Relaxed structures: P63mc CdSe(10-10) on F-43m InSb(110)

5 cells of CdSe(10-10) on 5 of InSb(110), with [1-21-3] along [1-1-2]; the film is strained by +2.3% and −3.5% in the plane and +0.7% along its normal. The learned potential PET-MAD placed the film on the substrate, for up to three pairs of terminations. DFT then relaxed up to 6 Å on each side of the interface, with the rest of the substrate held and the rest of the film rigid, and the same atoms of each slab alone.

The strained slab of P63mc CdSe(10-10) alone (60 Cd and 60 Se atoms), relaxed in r2SCAN+rVV10:
120
Lattice="4.6157 6.5275 0 -13.847 13.055 0 0 0 33.6" pbc="T T F"
Se 1.398 2.378 6.545
Se -0.45 6.295 6.545
Se -2.296 10.211 6.544
Se -10.604 11.517 6.545
Se -4.142 14.128 6.544
Cd -0.803 1.503 7.407
Cd -2.65 5.418 7.407
Cd -4.497 9.335 7.407
Cd -6.343 13.251 7.406
Cd -8.189 17.169 7.407
Cd 1.021 4.601 7.902
Cd -0.826 8.517 7.902
Cd -9.134 9.822 7.902
Cd -2.671 12.433 7.902
Cd -10.979 13.738 7.903
Se -2.897 2.913 8.061
Se 3.565 5.526 8.061
Se -4.743 6.831 8.061
Se -6.59 10.747 8.062
Se -8.435 14.663 8.061
Se 0.327 4.221 10.474
Se -1.518 8.138 10.473
Se -9.827 9.443 10.474
Se -3.365 12.053 10.474
Se -11.673 13.36 10.474
Cd -2.136 3.271 10.579
Cd -3.982 7.188 10.579
Cd -5.829 11.104 10.579
Cd -7.675 15.021 10.58
Cd -9.521 18.937 10.579
Se -3.872 4.852 11.775
Cd 0.12 6.511 11.775
Se 2.59 7.463 11.775
Cd -8.189 7.817 11.775
Se -5.719 8.768 11.775
Cd -1.727 10.428 11.775
Cd -10.035 11.733 11.775
Se -7.565 12.685 11.775
Cd -11.881 15.65 11.775
Se -9.411 16.602 11.775
Cd -1.264 1.288 14.284
Se 1.204 2.242 14.283
Cd -3.111 5.204 14.284
Se -0.642 6.159 14.283
Cd -4.957 9.121 14.284
Se -2.488 10.075 14.283
Se -10.796 11.381 14.283
Cd -6.803 13.037 14.284
Se -4.334 13.992 14.283
Cd -8.649 16.954 14.284
Se -2.949 2.894 15.548
Cd 1.043 4.553 15.549
Se 3.513 5.505 15.548
Se -4.795 6.81 15.548
Cd -0.803 8.469 15.549
Cd -9.112 9.775 15.549
Se -6.642 10.727 15.548
Cd -2.65 12.386 15.549
Cd -10.958 13.691 15.549
Se -8.488 14.643 15.548
Cd -2.187 3.246 18.057
Se 0.281 4.2 18.056
Cd -4.034 7.163 18.057
Se -1.565 8.117 18.056
Se -9.873 9.423 18.056
Cd -5.88 11.079 18.057
Se -3.411 12.034 18.056
Se -11.719 13.339 18.056
Cd -7.726 14.996 18.057
Cd -9.573 18.912 18.057
Se -3.872 4.852 19.322
Cd 0.12 6.511 19.322
Se 2.59 7.463 19.322
Cd -8.189 7.817 19.322
Se -5.719 8.768 19.322
Cd -1.727 10.428 19.322
Cd -10.035 11.733 19.322
Se -7.565 12.685 19.322
Cd -11.881 15.65 19.322
Se -9.411 16.602 19.322
Cd -1.264 1.288 21.831
Se 1.204 2.242 21.83
Cd -3.111 5.204 21.831
Se -0.642 6.159 21.83
Cd -4.957 9.121 21.831
Se -2.488 10.075 21.83
Se -10.796 11.381 21.83
Cd -6.803 13.037 21.831
Se -4.334 13.992 21.83
Cd -8.649 16.954 21.831
Cd 1.086 4.576 23.031
Cd -0.76 8.493 23.031
Cd -9.069 9.798 23.031
Cd -2.607 12.409 23.031
Cd -10.915 13.715 23.031
Se -2.907 2.912 23.126
Se 3.555 5.523 23.126
Se -4.753 6.829 23.126
Se -6.599 10.745 23.126
Se -8.445 14.662 23.126
Se 0.335 4.211 25.551
Se -1.512 8.128 25.551
Se -9.82 9.434 25.551
Se -3.358 12.044 25.551
Se -11.666 13.35 25.551
Cd -2.216 3.289 25.694
Cd -4.062 7.206 25.694
Cd -5.909 11.123 25.694
Cd -7.755 15.039 25.694
Cd -9.601 18.956 25.694
Cd 0.581 6.716 26.203
Cd -7.728 8.022 26.203
Cd -1.266 10.633 26.203
Cd -9.574 11.938 26.203
Cd -11.42 15.855 26.203
Se -3.681 4.987 27.056
Se 2.781 7.598 27.056
Se -5.527 8.904 27.056
Se -7.373 12.82 27.056
Se -9.219 16.737 27.056
